Relaxed crystal structures

TaRu5 (P-62m), relaxed in LDA:
{"group": "P-62m", "cell": {"a": 4.705, "c": 4.3}, "sites": [["Ta", "1a", 0, 0, 0], ["Ru", "2c", "1/3", "2/3", 0], ["Ru", "3g", 0.3458, 0, 0.5]]}

Ta2Ru (I4/mmm), relaxed in r2SCAN:
{"group": "I4/mmm", "cell": {"a": 3.184, "c": 9.752}, "sites": [["Ta", "4e", 0, 0, 0.3375], ["Ru", "2a", 0, 0, 0]]}

Ta3Ru3Pt2 (Pmmm), relaxed in r2SCAN:
{"group": "Pmmm", "cell": {"a": 3.865, "b": 3.956, "c": 8.06}, "sites": [["Ta", "1a", 0, 0, 0], ["Ta", "2r", 0, 0.5, 0.275], ["Ru", "1c", 0, 0, 0.5], ["Ru", "1f", 0.5, 0.5, 0], ["Ru", "1h", 0.5, 0.5, 0.5], ["Pt", "2s", 0.5, 0, 0.2537]]}

Hf3TaRu4 (P4/mmm), relaxed in r2SCAN:
{"group": "P4/mmm", "cell": {"a": 3.21, "c": 12.84}, "sites": [["Hf", "1a", 0, 0, 0], ["Hf", "2g", 0, 0, 0.2514], ["Ta", "1b", 0, 0, 0.5], ["Ru", "2h", 0.5, 0.5, 0.1266], ["Ru", "2h", 0.5, 0.5, 0.3802]]}

Hf3TaRu4 (Im-3m), relaxed in r2SCAN:
{"group": "Im-3m", "cell": {"a": 6.416}, "sites": [["Ta", "2a", 0, 0, 0], ["Hf", "6b", 0, 0.5, 0.5], ["Ru", "8c", 0.25, 0.25, 0.25]]}
